Relaxed structures from a DFT study of an ordered alloy with Mg on 1 of 16 Si sites in Si (Fd-3m); neutral Si15Mg cell of symmetry F-43m, in shear on (111) along [11-2]

They can include metastable forms, forms that only their symmetry keeps from distorting, and reference structures, such as a clean host or a free molecule. Many lattices were held, and may come from another functional.

The crystal with its guest (Si15Mg), relaxed in r2SCAN with the lattice free:
{"group": "F-43m", "cell": {"a": 11.003}, "sites": [["Mg", "4a", 0, 0, 0], ["Si", "4b", 0, 0, 0.5], ["Si", "16e", 0.1247, 0.1247, 0.6247], ["Si", "16e", 0.1325, 0.1325, 0.1325], ["Si", "24g", 0.0002, 0.25, 0.75]]}

The crystal with its guest (Si15Mg), relaxed in r2SCAN with its shear strain held at 1.4% and its other strains free:
{"group": "Cm", "cell": {"a": 13.415, "b": 7.792, "c": 7.828, "beta": 125.51}, "sites": [["Mg", "2a", 0.4993, 0.5, 0.9987], ["Si", "2a", 0.3682, 0.5, 0.1338], ["Si", "2a", 0.3682, 0.5, 0.6033], ["Si", "2a", 0.3754, 0, 0.6247], ["Si", "2a", 0.3754, 0, 0.1263], ["Si", "2a", 0.4995, 0, 0.9993], ["Si", "2a", 0.4999, 0, 0.4997], ["Si", "2a", 0.5, 0.5, 0.4999], ["Si", "4b", 0.1248, 0.2507, 0.6249], ["Si", "4b", 0.1325, 0.2652, 0.1329], ["Si", "4b", 0.2498, 0.2498, 0.9994], ["Si", "4b", 0.2499, 0.2499, 0.5]]}

The crystal with its guest (Si15Mg), relaxed in r2SCAN with its shear strain held at 3.5% and its other strains free:
{"group": "Cm", "cell": {"a": 13.326, "b": 7.807, "c": 7.9, "beta": 125.89}, "sites": [["Mg", "2a", 0.4981, 0.5, 0.9966], ["Si", "2a", 0.3692, 0.5, 0.1359], ["Si", "2a", 0.3693, 0.5, 0.6046], ["Si", "2a", 0.3753, 0, 0.6246], ["Si", "2a", 0.3755, 0, 0.1266], ["Si", "2a", 0.499, 0, 0.9985], ["Si", "2a", 0.4996, 0, 0.4992], ["Si", "2a", 0.4997, 0.5, 0.4997], ["Si", "4b", 0.1252, 0.2508, 0.6252], ["Si", "4b", 0.1326, 0.2655, 0.1335], ["Si", "4b", 0.2496, 0.2498, 0.9988], ["Si", "4b", 0.2498, 0.2502, 0.4996]]}

The crystal with its guest (Si15Mg), relaxed in r2SCAN with its shear strain held at 7% and its other strains free:
{"group": "Cm", "cell": {"a": 13.181, "b": 7.836, "c": 8.019, "beta": 126.57}, "sites": [["Mg", "2a", 0.0039, 0, 0.0058], ["Si", "2a", 0.0002, 0, 0.5002], ["Si", "2a", 0.0007, 0.5, 0.5015], ["Si", "2a", 0.002, 0.5, 0.0031], ["Si", "2a", 0.1244, 0.5, 0.8729], ["Si", "2a", 0.1248, 0.5, 0.3759], ["Si", "2a", 0.1286, 0, 0.393], ["Si", "2a", 0.1295, 0, 0.8606], ["Si", "4b", 0.2503, 0.2491, 0.5013], ["Si", "4b", 0.2509, 0.2503, 0.002], ["Si", "4b", 0.3676, 0.234, 0.866], ["Si", "4b", 0.3741, 0.2489, 0.3742]]}

The crystal with its guest (Si15Mg), relaxed in r2SCAN with its shear strain held at 10.5% and its other strains free:
{"group": "Cm", "cell": {"a": 13.061, "b": 7.865, "c": 8.141, "beta": 127.46}, "sites": [["Mg", "2a", 0.4934, 0.5, 0.992], ["Si", "2a", 0.0004, 0, 0.5007], ["Si", "2a", 0.3716, 0.5, 0.1429], ["Si", "2a", 0.3734, 0.5, 0.6083], ["Si", "2a", 0.3753, 0, 0.6236], ["Si", "2a", 0.3758, 0, 0.1277], ["Si", "2a", 0.4969, 0, 0.9954], ["Si", "2a", 0.499, 0, 0.4979], ["Si", "4b", 0.127, 0.2516, 0.6267], ["Si", "4b", 0.132, 0.2661, 0.1337], ["Si", "4b", 0.2486, 0.2497, 0.9975], ["Si", "4b", 0.2495, 0.2512, 0.4978]]}

The crystal with its guest (Si15Mg), relaxed in r2SCAN with its shear strain held at 14% and its other strains free:
{"group": "Cm", "cell": {"a": 12.965, "b": 7.889, "c": 8.265, "beta": 128.51}, "sites": [["Mg", "2a", 0.489, 0.5, 0.9876], ["Si", "2a", 0.002, 0, 0.502], ["Si", "2a", 0.3731, 0.5, 0.1462], ["Si", "2a", 0.3745, 0.5, 0.6069], ["Si", "2a", 0.3759, 0, 0.6239], ["Si", "2a", 0.3764, 0, 0.1288], ["Si", "2a", 0.4958, 0, 0.9945], ["Si", "2a", 0.4987, 0, 0.4978], ["Si", "4b", 0.1287, 0.2524, 0.6285], ["Si", "4b", 0.1313, 0.2655, 0.1329], ["Si", "4b", 0.2482, 0.2498, 0.9978], ["Si", "4b", 0.249, 0.2511, 0.4969]]}

The crystal with its guest (Si15Mg), relaxed in r2SCAN with its shear strain held at 17.5% and its other strains free:
{"group": "Cm", "cell": {"a": 12.878, "b": 7.911, "c": 8.387, "beta": 129.61}, "sites": [["Mg", "2a", 0.4839, 0.5, 0.9817], ["Si", "2a", 0.0041, 0, 0.5036], ["Si", "2a", 0.3744, 0.5, 0.1489], ["Si", "2a", 0.3751, 0.5, 0.6037], ["Si", "2a", 0.377, 0, 0.6247], ["Si", "2a", 0.3773, 0, 0.1302], ["Si", "2a", 0.4945, 0, 0.9937], ["Si", "2a", 0.4982, 0, 0.4976], ["Si", "4b", 0.1307, 0.2534, 0.6307], ["Si", "4b", 0.1308, 0.2649, 0.1326], ["Si", "4b", 0.2478, 0.2497, 0.9981], ["Si", "4b", 0.2485, 0.2507, 0.4965]]}

The crystal with its guest (Si15Mg), relaxed in r2SCAN with its shear strain held at 21% and its other strains free:
{"group": "Cm", "cell": {"a": 12.816, "b": 7.911, "c": 8.515, "beta": 130.78}, "sites": [["Mg", "2a", 0.4775, 0.5, 0.9745], ["Si", "2a", 0.0065, 0, 0.5049], ["Si", "2a", 0.3756, 0.5, 0.1514], ["Si", "2a", 0.3759, 0.5, 0.6001], ["Si", "2a", 0.3787, 0, 0.1323], ["Si", "2a", 0.3788, 0, 0.6262], ["Si", "2a", 0.4923, 0, 0.9921], ["Si", "2a", 0.4975, 0, 0.4972], ["Si", "4b", 0.1311, 0.2648, 0.1332], ["Si", "4b", 0.133, 0.2545, 0.6333], ["Si", "4b", 0.2468, 0.2494, 0.9979], ["Si", "4b", 0.2477, 0.2502, 0.4962]]}

The crystal with its guest (Si15Mg), relaxed in r2SCAN with its shear strain held at 24.5% and its other strains free:
{"group": "Cm", "cell": {"a": 12.757, "b": 7.922, "c": 8.638, "beta": 131.99}, "sites": [["Mg", "2a", 0.4708, 0.5, 0.9689], ["Si", "2a", 0.0083, 0, 0.5072], ["Si", "2a", 0.3761, 0.5, 0.1543], ["Si", "2a", 0.3768, 0.5, 0.5987], ["Si", "2a", 0.3802, 0, 0.1339], ["Si", "2a", 0.3804, 0, 0.6275], ["Si", "2a", 0.4912, 0, 0.9911], ["Si", "2a", 0.497, 0, 0.4967], ["Si", "4b", 0.1311, 0.2636, 0.1326], ["Si", "4b", 0.1355, 0.2552, 0.6356], ["Si", "4b", 0.2461, 0.2491, 0.9973], ["Si", "4b", 0.247, 0.2498, 0.4953]]}

The crystal with its guest (Si15Mg), relaxed in r2SCAN with its shear strain held at 31.5% and its other strains free:
{"group": "Cm", "cell": {"a": 12.669, "b": 7.907, "c": 8.885, "beta": 134.43}, "sites": [["Mg", "2a", 0.4389, 0.5, 0.9403], ["Si", "2a", 0.0177, 0, 0.5184], ["Si", "2a", 0.3771, 0.5, 0.1652], ["Si", "2a", 0.3788, 0.5, 0.5936], ["Si", "2a", 0.3857, 0, 0.6322], ["Si", "2a", 0.3864, 0, 0.1394], ["Si", "2a", 0.4907, 0, 0.9902], ["Si", "2a", 0.4963, 0, 0.4961], ["Si", "4b", 0.1287, 0.2559, 0.1283], ["Si", "4b", 0.1446, 0.2583, 0.6442], ["Si", "4b", 0.2454, 0.2487, 0.4917], ["Si", "4b", 0.2455, 0.2483, 0.9981]]}

The crystal with its guest (Si15Mg), relaxed in r2SCAN with its shear strain held at 35% and its other strains free:
{"group": "Cm", "cell": {"a": 12.607, "b": 7.898, "c": 8.837, "beta": 134.39}, "sites": [["Mg", "2a", 0.4997, 0.5, 0.9245], ["Si", "2a", 0, 0.5, 0.9893], ["Si", "2a", 0.2112, 0.5, 0.5906], ["Si", "2a", 0.2469, 0, 0.6355], ["Si", "2a", 0.2533, 0.5, 0.1419], ["Si", "2a", 0.2886, 0, 0.1686], ["Si", "2a", 0.4999, 0, 0.5208], ["Si", "2a", 0.5, 0.5, 0.4956], ["Si", "4b", 0.0001, 0.241, 0.6489], ["Si", "4b", 0.0001, 0.2539, 0.1289], ["Si", "4b", 0.2461, 0.2482, 0.4903], ["Si", "4b", 0.2539, 0.2517, 0.9984]]}

The crystal with its guest (Si15Mg), relaxed in r2SCAN with its shear strain held at 38.5% and its other strains free:
{"group": "Cm", "cell": {"a": 12.535, "b": 7.887, "c": 8.635, "beta": 133.2}, "sites": [["Mg", "2a", 0.4989, 0.5, 0.9185], ["Si", "2a", 0.0003, 0.5, 0.9867], ["Si", "2a", 0.21, 0.5, 0.5899], ["Si", "2a", 0.2472, 0, 0.6389], ["Si", "2a", 0.2536, 0.5, 0.145], ["Si", "2a", 0.2887, 0, 0.1692], ["Si", "2a", 0.499, 0, 0.5199], ["Si", "2a", 0.4999, 0.5, 0.4939], ["Si", "4b", 0.0003, 0.2411, 0.6518], ["Si", "4b", 0.0007, 0.255, 0.1324], ["Si", "4b", 0.2463, 0.2476, 0.4888], ["Si", "4b", 0.2539, 0.2524, 0.9961]]}

The crystal with its guest (Si15Mg), relaxed in r2SCAN with its shear strain held at 42% and its other strains free:
{"group": "Cm", "cell": {"a": 12.473, "b": 7.864, "c": 8.44, "beta": 132.0}, "sites": [["Mg", "2a", 0.0033, 0, 0.0854], ["Si", "2a", 0.0001, 0, 0.5088], ["Si", "2a", 0.0026, 0.5, 0.4822], ["Si", "2a", 0.2129, 0.5, 0.8305], ["Si", "2a", 0.2457, 0, 0.8529], ["Si", "2a", 0.2524, 0.5, 0.3575], ["Si", "2a", 0.2917, 0, 0.4113], ["Si", "2a", 0.4988, 0, 0.0174], ["Si", "4b", 0.2458, 0.2476, 0.0069], ["Si", "4b", 0.253, 0.2527, 0.5127], ["Si", "4b", 0.4981, 0.2419, 0.8622], ["Si", "4b", 0.4994, 0.2589, 0.3453]]}

The crystal with its guest (Si15Mg), relaxed in r2SCAN with its shear strain held at 28% and its other strains free:
{"group": "Cm", "cell": {"a": 12.699, "b": 7.936, "c": 8.757, "beta": 133.2}, "sites": [["Mg", "2a", 0.0431, 0, 0.0424], ["Si", "2a", 0.0031, 0.5, 0.5034], ["Si", "2a", 0.008, 0.5, 0.0086], ["Si", "2a", 0.1169, 0.5, 0.8639], ["Si", "2a", 0.1177, 0.5, 0.3709], ["Si", "2a", 0.1223, 0, 0.4027], ["Si", "2a", 0.1241, 0, 0.8406], ["Si", "2a", 0.4878, 0.5, 0.4876], ["Si", "4b", 0.2535, 0.2507, 0.5063], ["Si", "4b", 0.2538, 0.2514, 0.0023], ["Si", "4b", 0.3606, 0.2435, 0.361], ["Si", "4b", 0.3705, 0.2406, 0.8702]]}

The crystal with its guest (Si15Mg), relaxed in PBEsol with the lattice free:
{"group": "F-43m", "cell": {"a": 10.991}, "sites": [["Mg", "4b", 0, 0, 0.5], ["Si", "4a", 0, 0, 0], ["Si", "16e", 0.1247, 0.1247, 0.8753], ["Si", "16e", 0.1325, 0.1325, 0.3675], ["Si", "24g", 0.0005, 0.25, 0.75]]}

The crystal with its guest (Si15Mg), relaxed in PBEsol with its shear strain held at 1.4% and its other strains free:
{"group": "Cm", "cell": {"a": 13.4, "b": 7.782, "c": 7.82, "beta": 125.5}, "sites": [["Mg", "2a", 0.4994, 0.5, 0.9988], ["Si", "2a", 0.0001, 0, 0.5001], ["Si", "2a", 0.368, 0.5, 0.1337], ["Si", "2a", 0.3681, 0.5, 0.6032], ["Si", "2a", 0.3755, 0, 0.6249], ["Si", "2a", 0.3755, 0, 0.1264], ["Si", "2a", 0.4993, 0, 0.9991], ["Si", "2a", 0.4998, 0, 0.4996], ["Si", "4b", 0.1248, 0.2507, 0.6249], ["Si", "4b", 0.1326, 0.2652, 0.133], ["Si", "4b", 0.2498, 0.2495, 0.999], ["Si", "4b", 0.2499, 0.2496, 0.5002]]}

The crystal with its guest (Si15Mg), relaxed in PBEsol with its shear strain held at 3.5% and its other strains free:
{"group": "Cm", "cell": {"a": 13.312, "b": 7.797, "c": 7.892, "beta": 125.88}, "sites": [["Mg", "2a", 0.4982, 0.5, 0.997], ["Si", "2a", 0.369, 0.5, 0.1359], ["Si", "2a", 0.3691, 0.5, 0.6045], ["Si", "2a", 0.3754, 0, 0.6247], ["Si", "2a", 0.3756, 0, 0.1267], ["Si", "2a", 0.4988, 0, 0.9982], ["Si", "2a", 0.4996, 0, 0.4991], ["Si", "2a", 0.4999, 0.5, 0.4999], ["Si", "4b", 0.1251, 0.2508, 0.6252], ["Si", "4b", 0.1328, 0.2655, 0.1337], ["Si", "4b", 0.2495, 0.2495, 0.9984], ["Si", "4b", 0.2498, 0.25, 0.4998]]}

The crystal with its guest (Si15Mg), relaxed in PBEsol with its shear strain held at 2.45% and its other strains free:
{"group": "Cm", "cell": {"a": 13.354, "b": 7.791, "c": 7.855, "beta": 125.69}, "sites": [["Mg", "2a", 0.4988, 0.5, 0.9978], ["Si", "2a", 0.0001, 0, 0.5001], ["Si", "2a", 0.3685, 0.5, 0.1349], ["Si", "2a", 0.3687, 0.5, 0.6039], ["Si", "2a", 0.3754, 0, 0.6247], ["Si", "2a", 0.3755, 0, 0.1265], ["Si", "2a", 0.4991, 0, 0.9986], ["Si", "2a", 0.4997, 0, 0.4994], ["Si", "4b", 0.125, 0.2508, 0.625], ["Si", "4b", 0.1327, 0.2654, 0.1333], ["Si", "4b", 0.2497, 0.2495, 0.9987], ["Si", "4b", 0.2499, 0.2498, 0.5]]}

The crystal with its guest (Si15Mg), relaxed in PBEsol with its shear strain held at 2.98% and its other strains free:
{"group": "Cm", "cell": {"a": 13.332, "b": 7.794, "c": 7.873, "beta": 125.78}, "sites": [["Mg", "2a", 0.4984, 0.5, 0.9974], ["Si", "2a", 0.0001, 0, 0.5001], ["Si", "2a", 0.3687, 0.5, 0.1355], ["Si", "2a", 0.369, 0.5, 0.6043], ["Si", "2a", 0.3754, 0, 0.6246], ["Si", "2a", 0.3755, 0, 0.1266], ["Si", "2a", 0.4989, 0, 0.9983], ["Si", "2a", 0.4996, 0, 0.4992], ["Si", "4b", 0.1251, 0.2508, 0.6251], ["Si", "4b", 0.1327, 0.2655, 0.1335], ["Si", "4b", 0.2496, 0.2495, 0.9986], ["Si", "4b", 0.2498, 0.2499, 0.4999]]}

The crystal with its guest (Si15Mg), relaxed in PBEsol with its shear strain held at 4.37% and its other strains free:
{"group": "Cm", "cell": {"a": 13.277, "b": 7.803, "c": 7.922, "beta": 126.06}, "sites": [["Mg", "2a", 0.4976, 0.5, 0.9963], ["Si", "2a", 0.3694, 0.5, 0.1369], ["Si", "2a", 0.3698, 0.5, 0.6052], ["Si", "2a", 0.3754, 0, 0.6244], ["Si", "2a", 0.3756, 0, 0.1268], ["Si", "2a", 0.4984, 0, 0.9976], ["Si", "2a", 0.4994, 0, 0.4988], ["Si", "2a", 0.5, 0.5, 0.5001], ["Si", "4b", 0.1253, 0.2509, 0.6253], ["Si", "4b", 0.1328, 0.2657, 0.1339], ["Si", "4b", 0.2493, 0.2495, 0.9981], ["Si", "4b", 0.2498, 0.2502, 0.4996]]}

The crystal with its guest (Si15Mg), relaxed in PBEsol with its shear strain held at 4.81% and its other strains free:
{"group": "Cm", "cell": {"a": 13.26, "b": 7.805, "c": 7.938, "beta": 126.14}, "sites": [["Mg", "2a", 0.4972, 0.5, 0.9963], ["Si", "2a", 0.0001, 0, 0.5003], ["Si", "2a", 0.3694, 0.5, 0.1377], ["Si", "2a", 0.3702, 0.5, 0.6059], ["Si", "2a", 0.3753, 0, 0.6242], ["Si", "2a", 0.3756, 0, 0.1268], ["Si", "2a", 0.4982, 0, 0.9972], ["Si", "2a", 0.4994, 0, 0.4986], ["Si", "4b", 0.1255, 0.251, 0.6253], ["Si", "4b", 0.1328, 0.2658, 0.1339], ["Si", "4b", 0.2492, 0.2495, 0.9979], ["Si", "4b", 0.2498, 0.2504, 0.4994]]}

The crystal with its guest (Si15Mg), relaxed in RPBE with the lattice free:
{"group": "F-43m", "cell": {"a": 11.126}, "sites": [["Mg", "4a", 0, 0, 0], ["Si", "4b", 0, 0, 0.5], ["Si", "16e", 0.1246, 0.1246, 0.3754], ["Si", "16e", 0.1325, 0.1325, 0.8675], ["Si", "24g", 0.0001, 0.25, 0.25]]}

The crystal with its guest (Si15Mg), relaxed in RPBE with its shear strain held at 1.4% and its other strains free:
{"group": "Cm", "cell": {"a": 13.564, "b": 7.879, "c": 7.915, "beta": 125.51}, "sites": [["Mg", "2a", 0.4993, 0.5, 0.9987], ["Si", "2a", 0.3681, 0.5, 0.1338], ["Si", "2a", 0.3682, 0.5, 0.6033], ["Si", "2a", 0.3753, 0, 0.6246], ["Si", "2a", 0.3754, 0, 0.1263], ["Si", "2a", 0.4997, 0, 0.9995], ["Si", "2a", 0.4998, 0.5, 0.4998], ["Si", "2a", 0.4999, 0, 0.4997], ["Si", "4b", 0.1248, 0.2507, 0.6248], ["Si", "4b", 0.1326, 0.2653, 0.1329], ["Si", "4b", 0.2498, 0.2499, 0.9995], ["Si", "4b", 0.2499, 0.2501, 0.4999]]}

The crystal with its guest (Si15Mg), relaxed in RPBE with its shear strain held at 3.5% and its other strains free:
{"group": "Cm", "cell": {"a": 13.475, "b": 7.893, "c": 7.989, "beta": 125.89}, "sites": [["Mg", "2a", 0.4982, 0.5, 0.9967], ["Si", "2a", 0.3691, 0.5, 0.1359], ["Si", "2a", 0.3692, 0.5, 0.6045], ["Si", "2a", 0.3753, 0, 0.6245], ["Si", "2a", 0.3755, 0, 0.1266], ["Si", "2a", 0.4992, 0, 0.9987], ["Si", "2a", 0.4996, 0.5, 0.4996], ["Si", "2a", 0.4996, 0, 0.4993], ["Si", "4b", 0.1251, 0.2508, 0.6252], ["Si", "4b", 0.1326, 0.2656, 0.1335], ["Si", "4b", 0.2496, 0.2499, 0.9989], ["Si", "4b", 0.2498, 0.2504, 0.4995]]}

The crystal with its guest (Si15Mg), relaxed in RPBE with its shear strain held at 7% and its other strains free:
{"group": "Cm", "cell": {"a": 13.331, "b": 7.92, "c": 8.11, "beta": 126.58}, "sites": [["Mg", "2a", 0.0041, 0, 0.0058], ["Si", "2a", 0.0004, 0, 0.5003], ["Si", "2a", 0.0006, 0.5, 0.5014], ["Si", "2a", 0.0018, 0.5, 0.0029], ["Si", "2a", 0.1244, 0.5, 0.8728], ["Si", "2a", 0.1247, 0.5, 0.3759], ["Si", "2a", 0.1287, 0, 0.3932], ["Si", "2a", 0.1297, 0, 0.8605], ["Si", "4b", 0.2503, 0.249, 0.5014], ["Si", "4b", 0.2509, 0.2502, 0.0018], ["Si", "4b", 0.3675, 0.2341, 0.866], ["Si", "4b", 0.3741, 0.2489, 0.3743]]}

The crystal with its guest (Si15Mg), relaxed in RPBE with its shear strain held at 10.5% and its other strains free:
{"group": "Cm", "cell": {"a": 13.21, "b": 7.946, "c": 8.233, "beta": 127.47}, "sites": [["Mg", "2a", 0.0072, 0, 0.0079], ["Si", "2a", 0.001, 0.5, 0.502], ["Si", "2a", 0.0029, 0.5, 0.0045], ["Si", "2a", 0.1239, 0.5, 0.8722], ["Si", "2a", 0.1245, 0.5, 0.3764], ["Si", "2a", 0.1267, 0, 0.3918], ["Si", "2a", 0.1288, 0, 0.8568], ["Si", "2a", 0.4996, 0.5, 0.4991], ["Si", "4b", 0.2505, 0.2487, 0.5024], ["Si", "4b", 0.2515, 0.2503, 0.0025], ["Si", "4b", 0.3679, 0.2341, 0.8664], ["Si", "4b", 0.3729, 0.2484, 0.3734]]}

The crystal with its guest (Si15Mg), relaxed in RPBE with its shear strain held at 14% and its other strains free:
{"group": "Cm", "cell": {"a": 13.11, "b": 7.97, "c": 8.357, "beta": 128.5}, "sites": [["Mg", "2a", 0.0114, 0, 0.0108], ["Si", "2a", 0.0013, 0.5, 0.5024], ["Si", "2a", 0.004, 0.5, 0.0058], ["Si", "2a", 0.1232, 0.5, 0.8712], ["Si", "2a", 0.124, 0.5, 0.3764], ["Si", "2a", 0.1252, 0, 0.3916], ["Si", "2a", 0.128, 0, 0.8531], ["Si", "2a", 0.4982, 0.5, 0.4972], ["Si", "4b", 0.2509, 0.2488, 0.5034], ["Si", "4b", 0.2519, 0.2505, 0.0029], ["Si", "4b", 0.3682, 0.2344, 0.8673], ["Si", "4b", 0.3713, 0.2476, 0.3721]]}

The crystal with its guest (Si15Mg), relaxed in RPBE with its shear strain held at 17.5% and its other strains free:
{"group": "Cm", "cell": {"a": 13.024, "b": 7.983, "c": 8.482, "beta": 129.62}, "sites": [["Mg", "2a", 0.0174, 0, 0.0158], ["Si", "2a", 0.0017, 0.5, 0.5027], ["Si", "2a", 0.0054, 0.5, 0.0072], ["Si", "2a", 0.1218, 0.5, 0.8695], ["Si", "2a", 0.1228, 0.5, 0.3757], ["Si", "2a", 0.1246, 0, 0.3938], ["Si", "2a", 0.1274, 0, 0.8492], ["Si", "2a", 0.496, 0.5, 0.4946], ["Si", "4b", 0.2516, 0.2494, 0.5044], ["Si", "4b", 0.2523, 0.2509, 0.0032], ["Si", "4b", 0.3683, 0.235, 0.8679], ["Si", "4b", 0.3692, 0.2466, 0.3701]]}

The crystal with its guest (Si15Mg), relaxed in RPBE with its shear strain held at 21% and its other strains free:
{"group": "Cm", "cell": {"a": 12.955, "b": 7.981, "c": 8.609, "beta": 130.77}, "sites": [["Mg", "2a", 0.4754, 0.5, 0.9777], ["Si", "2a", 0.0067, 0, 0.5083], ["Si", "2a", 0.3728, 0.5, 0.1544], ["Si", "2a", 0.3761, 0.5, 0.6037], ["Si", "2a", 0.379, 0, 0.6254], ["Si", "2a", 0.3802, 0, 0.1328], ["Si", "2a", 0.4927, 0, 0.991], ["Si", "2a", 0.4978, 0, 0.4968], ["Si", "4b", 0.132, 0.2645, 0.132], ["Si", "4b", 0.1335, 0.2545, 0.6323], ["Si", "4b", 0.2469, 0.2485, 0.9961], ["Si", "4b", 0.2475, 0.2501, 0.4945]]}

The crystal with its guest (Si15Mg), relaxed in RPBE with its shear strain held at 24.5% and its other strains free:
{"group": "Cm", "cell": {"a": 12.889, "b": 7.994, "c": 8.731, "beta": 131.96}, "sites": [["Mg", "2a", 0.0327, 0, 0.0286], ["Si", "2a", 0.0024, 0.5, 0.5034], ["Si", "2a", 0.0084, 0.5, 0.0102], ["Si", "2a", 0.118, 0.5, 0.8655], ["Si", "2a", 0.1194, 0.5, 0.3735], ["Si", "2a", 0.1225, 0, 0.3969], ["Si", "2a", 0.1276, 0, 0.8425], ["Si", "2a", 0.4911, 0.5, 0.4891], ["Si", "4b", 0.2532, 0.2503, 0.5067], ["Si", "4b", 0.254, 0.252, 0.0044], ["Si", "4b", 0.3636, 0.2448, 0.3651], ["Si", "4b", 0.3683, 0.2371, 0.8688]]}

The crystal with its guest (Si15Mg), relaxed in RPBE with its shear strain held at 28% and its other strains free:
{"group": "Cm", "cell": {"a": 12.833, "b": 7.991, "c": 8.85, "beta": 133.2}, "sites": [["Mg", "2a", 0.4498, 0.5, 0.9534], ["Si", "2a", 0.0149, 0, 0.5163], ["Si", "2a", 0.373, 0.5, 0.1622], ["Si", "2a", 0.378, 0.5, 0.597], ["Si", "2a", 0.3838, 0, 0.6297], ["Si", "2a", 0.3849, 0, 0.1375], ["Si", "2a", 0.4915, 0, 0.9901], ["Si", "2a", 0.4978, 0, 0.497], ["Si", "4b", 0.1294, 0.2582, 0.1288], ["Si", "4b", 0.1417, 0.2571, 0.6404], ["Si", "4b", 0.2457, 0.2475, 0.997], ["Si", "4b", 0.2464, 0.2489, 0.4922]]}

The crystal with its guest (Si15Mg), relaxed in RPBE with its shear strain held at 31.5% and its other strains free:
{"group": "Cm", "cell": {"a": 12.817, "b": 7.939, "c": 8.989, "beta": 134.42}, "sites": [["Mg", "2a", 0.0679, 0, 0.0645], ["Si", "2a", 0.0028, 0.5, 0.5033], ["Si", "2a", 0.0122, 0.5, 0.0132], ["Si", "2a", 0.1119, 0.5, 0.8586], ["Si", "2a", 0.1129, 0.5, 0.3676], ["Si", "2a", 0.1204, 0, 0.4069], ["Si", "2a", 0.1251, 0, 0.8323], ["Si", "2a", 0.4792, 0.5, 0.478], ["Si", "4b", 0.2552, 0.2516, 0.5102], ["Si", "4b", 0.2557, 0.2527, 0.0028], ["Si", "4b", 0.3522, 0.2409, 0.3534], ["Si", "4b", 0.3706, 0.2438, 0.8714]]}

The crystal with its guest (Si15Mg), relaxed in RPBE with its shear strain held at 26.25% and its other strains free:
{"group": "Cm", "cell": {"a": 12.859, "b": 7.994, "c": 8.79, "beta": 132.58}, "sites": [["Mg", "2a", 0.458, 0.5, 0.9619], ["Si", "2a", 0.0119, 0, 0.5135], ["Si", "2a", 0.3723, 0.5, 0.1596], ["Si", "2a", 0.3778, 0.5, 0.5999], ["Si", "2a", 0.3821, 0, 0.6281], ["Si", "2a", 0.3837, 0, 0.1361], ["Si", "2a", 0.4922, 0, 0.9906], ["Si", "2a", 0.4979, 0, 0.497], ["Si", "4b", 0.1302, 0.2598, 0.1297], ["Si", "4b", 0.1391, 0.2562, 0.6376], ["Si", "4b", 0.246, 0.2475, 0.9965], ["Si", "4b", 0.2468, 0.2493, 0.4928]]}
